Relaxed structures: Fm-3m TiC(100) on Pnma GeS(100)

8 cells of TiC(100) on 5 of GeS(100), with [001] along [001]; the film is strained by +4.1% and +1.9% in the plane and −1.2% along its normal. The learned potential PET-MAD placed the film on the substrate, for up to three pairs of terminations. DFT then relaxed up to 6 Å on each side of the interface, with the rest of the substrate held and the rest of the film rigid, and the same atoms of each slab alone.

The interface (48 C, 50 Ge, 50 S and 48 Ti atoms), relaxed in r2SCAN+rVV10:
196
Lattice="0 4.4093 0 -18.0104 0 0 0 0 50.4" pbc="T T F"
Ge -15.31 2.646 6.589
Ge -11.707 2.646 6.589
Ge -8.105 2.646 6.589
Ge -4.503 2.646 6.589
Ge -0.901 2.646 6.589
S -17.108 4.247 6.899
S -13.505 4.247 6.899
S -9.903 4.247 6.899
S -6.301 4.247 6.899
S -2.699 4.247 6.899
S -15.305 2.056 8.931
S -11.703 2.056 8.931
S -8.101 2.056 8.931
S -4.499 2.056 8.931
S -0.897 2.056 8.931
Ge -17.107 0.457 9.232
Ge -13.505 0.457 9.232
Ge -9.902 0.457 9.232
Ge -6.3 0.457 9.232
Ge -2.698 0.457 9.232
Ge -15.309 3.83 11.953
Ge -11.707 3.83 11.953
Ge -8.105 3.83 11.953
Ge -4.503 3.83 11.953
Ge -0.901 3.83 11.953
S -17.11 2.235 12.249
S -13.508 2.235 12.249
S -9.906 2.235 12.249
S -6.304 2.235 12.249
S -2.702 2.235 12.249
S -15.309 0.03 14.319
S -11.707 0.03 14.319
S -8.105 0.03 14.319
S -4.503 0.03 14.319
S -0.901 0.03 14.319
Ge -17.11 1.626 14.614
Ge -13.508 1.626 14.614
Ge -9.906 1.626 14.614
Ge -6.304 1.626 14.614
Ge -2.702 1.626 14.614
Ge -15.309 2.784 17.213
Ge -11.707 2.784 17.213
Ge -8.105 2.784 17.213
Ge -4.503 2.784 17.213
Ge -0.901 2.784 17.213
S -17.11 4.379 17.508
S -13.508 4.379 17.508
S -9.906 4.379 17.508
S -6.304 4.379 17.508
S -2.702 4.379 17.508
S -15.309 2.174 19.578
S -11.707 2.174 19.578
S -8.105 2.174 19.578
S -4.503 2.174 19.578
S -0.901 2.174 19.578
Ge -17.11 0.579 19.873
Ge -13.508 0.579 19.873
Ge -9.906 0.579 19.873
Ge -6.304 0.579 19.873
Ge -2.702 0.579 19.873
Ge -15.309 3.83 22.472
Ge -11.707 3.83 22.472
Ge -8.105 3.83 22.472
Ge -4.503 3.83 22.472
Ge -0.901 3.83 22.472
S -17.11 2.235 22.768
S -13.508 2.235 22.768
S -9.906 2.235 22.768
S -6.304 2.235 22.768
S -2.702 2.235 22.768
S -15.309 0.03 24.837
S -11.707 0.03 24.837
S -8.105 0.03 24.837
S -4.503 0.03 24.837
S -0.901 0.03 24.837
Ge -17.11 1.626 25.133
Ge -13.508 1.626 25.133
Ge -9.906 1.626 25.133
Ge -6.304 1.626 25.133
Ge -2.702 1.626 25.133
Ge -4.498 2.807 27.571
Ge -0.901 2.807 27.572
S -2.7 4.394 27.77
Ge -15.338 2.82 27.899
Ge -8.074 2.82 27.899
Ge -11.707 2.863 28.037
S -17.112 4.405 28.027
S -6.298 4.405 28.025
S -13.531 0.003 28.334
S -9.882 0.002 28.334
S -4.39 2.244 29.913
S -1.011 2.245 29.914
Ge -2.701 0.524 30.183
S -15.519 2.199 30.298
S -7.892 2.199 30.298
Ge -17.345 0.616 30.401
Ge -6.066 0.615 30.399
S -11.704 2.188 30.428
Ge -13.627 0.729 30.669
Ge -9.783 0.729 30.669
C -2.697 0.104 33.135
C -16.164 0.093 33.185
C -11.702 0.087 33.209
C -7.241 0.093 33.185
Ti -4.991 0.096 33.24
Ti -0.404 0.096 33.24
Ti -16.161 2.299 33.244
C -13.929 2.284 33.195
C -9.476 2.284 33.195
Ti -7.244 2.299 33.244
C -4.978 2.295 33.165
Ti -2.697 2.3 33.249
C -0.416 2.296 33.165
Ti -13.931 0.078 33.287
Ti -9.474 0.078 33.287
Ti -11.703 2.297 33.25
Ti -16.194 0.092 35.327
C -13.945 0.088 35.331
Ti -11.702 0.088 35.342
C -9.46 0.088 35.331
Ti -7.211 0.092 35.327
C -4.958 0.094 35.288
Ti -2.697 0.096 35.311
C -0.436 0.094 35.288
C -16.194 2.297 35.301
Ti -13.942 2.289 35.341
C -11.702 2.294 35.321
Ti -9.463 2.289 35.34
C -7.211 2.297 35.301
Ti -4.964 2.299 35.314
C -2.697 2.301 35.28
Ti -0.43 2.299 35.314
C -16.206 0.093 37.44
C -7.199 0.093 37.44
Ti -4.95 0.094 37.442
C -2.697 0.095 37.423
Ti -0.445 0.094 37.442
Ti -16.204 2.297 37.447
C -13.954 2.295 37.448
C -9.451 2.295 37.448
Ti -7.201 2.297 37.447
C -4.949 2.298 37.43
Ti -2.697 2.299 37.439
C -0.446 2.298 37.431
Ti -13.953 0.091 37.458
C -11.703 0.09 37.452
Ti -9.452 0.091 37.458
Ti -11.703 2.296 37.455
Ti -16.206 0.094 39.58
C -13.952 0.092 39.587
Ti -11.704 0.094 39.58
C -9.45 0.092 39.587
Ti -7.201 0.094 39.58
C -4.947 0.092 39.587
Ti -2.699 0.094 39.58
C -0.444 0.092 39.587
C -16.203 2.296 39.587
Ti -13.955 2.298 39.58
C -11.701 2.296 39.587
Ti -9.453 2.298 39.58
C -7.198 2.296 39.587
Ti -4.95 2.298 39.58
C -2.696 2.296 39.587
Ti -0.447 2.298 39.58
C -16.207 0.092 41.715
Ti -13.953 0.093 41.704
C -11.704 0.092 41.715
Ti -9.451 0.093 41.704
C -7.202 0.092 41.715
Ti -4.948 0.093 41.704
C -2.699 0.092 41.715
Ti -0.445 0.093 41.704
Ti -16.204 2.298 41.704
C -13.955 2.297 41.715
Ti -11.702 2.298 41.704
C -9.453 2.297 41.715
Ti -7.199 2.298 41.704
C -4.95 2.297 41.715
Ti -2.697 2.298 41.704
C -0.448 2.297 41.715
Ti -16.205 0.092 43.762
Ti -11.702 0.092 43.762
Ti -7.199 0.092 43.762
Ti -2.697 0.092 43.762
Ti -13.953 2.296 43.762
Ti -9.451 2.296 43.762
Ti -4.948 2.296 43.762
Ti -0.446 2.296 43.762
C -13.953 0.093 43.853
C -9.451 0.093 43.853
C -4.948 0.093 43.853
C -0.446 0.093 43.853
C -16.205 2.297 43.853
C -11.702 2.297 43.853
C -7.199 2.297 43.853
C -2.697 2.297 43.853

The strained slab of Fm-3m TiC(100) alone (48 C and 48 Ti atoms), relaxed in r2SCAN+rVV10:
96
Lattice="0 4.4093 0 -18.0104 0 0 0 0 24" pbc="T T F"
C -16.204 0.104 6.661
C -11.701 0.104 6.661
C -7.198 0.104 6.661
C -2.696 0.104 6.661
C -13.952 2.309 6.661
C -9.45 2.309 6.661
C -4.947 2.309 6.661
C -0.445 2.309 6.661
Ti -13.951 0.104 6.754
Ti -9.448 0.104 6.754
Ti -4.946 0.104 6.754
Ti -0.443 0.104 6.754
Ti -16.202 2.308 6.754
Ti -11.7 2.308 6.754
Ti -7.197 2.308 6.754
Ti -2.695 2.308 6.754
Ti -16.203 0.104 8.814
C -13.951 0.104 8.791
Ti -11.7 0.104 8.814
C -9.449 0.104 8.791
Ti -7.198 0.104 8.814
C -4.946 0.104 8.791
Ti -2.695 0.104 8.814
C -0.444 0.104 8.791
C -16.203 2.308 8.791
Ti -13.952 2.309 8.814
C -11.7 2.308 8.791
Ti -9.449 2.309 8.814
C -7.197 2.308 8.791
Ti -4.946 2.309 8.814
C -2.695 2.308 8.791
Ti -0.444 2.309 8.814
C -16.203 0.104 10.922
Ti -13.951 0.104 10.936
C -11.7 0.104 10.922
Ti -9.449 0.104 10.936
C -7.198 0.104 10.922
Ti -4.946 0.104 10.936
C -2.695 0.104 10.922
Ti -0.443 0.104 10.936
Ti -16.202 2.309 10.936
C -13.951 2.308 10.922
Ti -11.7 2.309 10.936
C -9.449 2.308 10.922
Ti -7.197 2.309 10.936
C -4.946 2.308 10.922
Ti -2.695 2.309 10.936
C -0.444 2.308 10.922
Ti -16.203 0.105 13.066
C -13.949 0.103 13.073
Ti -11.701 0.105 13.066
C -9.447 0.103 13.073
Ti -7.198 0.105 13.066
C -4.944 0.103 13.073
Ti -2.696 0.105 13.066
C -0.442 0.103 13.073
C -16.201 2.308 13.073
Ti -13.952 2.309 13.066
C -11.698 2.308 13.073
Ti -9.45 2.309 13.066
C -7.195 2.308 13.073
Ti -4.947 2.309 13.066
C -2.693 2.308 13.073
Ti -0.444 2.309 13.066
C -16.204 0.103 15.201
Ti -13.95 0.104 15.19
C -11.701 0.103 15.201
Ti -9.448 0.104 15.19
C -7.199 0.103 15.201
Ti -4.945 0.104 15.19
C -2.696 0.103 15.201
Ti -0.443 0.104 15.19
Ti -16.202 2.309 15.19
C -13.953 2.308 15.201
Ti -11.699 2.309 15.19
C -9.45 2.308 15.201
Ti -7.196 2.309 15.19
C -4.947 2.308 15.201
Ti -2.694 2.309 15.19
C -0.445 2.308 15.201
Ti -16.202 0.103 17.248
Ti -11.699 0.103 17.248
Ti -7.197 0.103 17.248
Ti -2.694 0.103 17.248
Ti -13.95 2.308 17.248
Ti -9.448 2.308 17.248
Ti -4.945 2.308 17.248
Ti -0.443 2.308 17.248
C -13.951 0.104 17.339
C -9.448 0.104 17.339
C -4.945 0.104 17.339
C -0.443 0.104 17.339
C -16.202 2.308 17.339
C -11.699 2.308 17.339
C -7.197 2.308 17.339
C -2.694 2.308 17.339
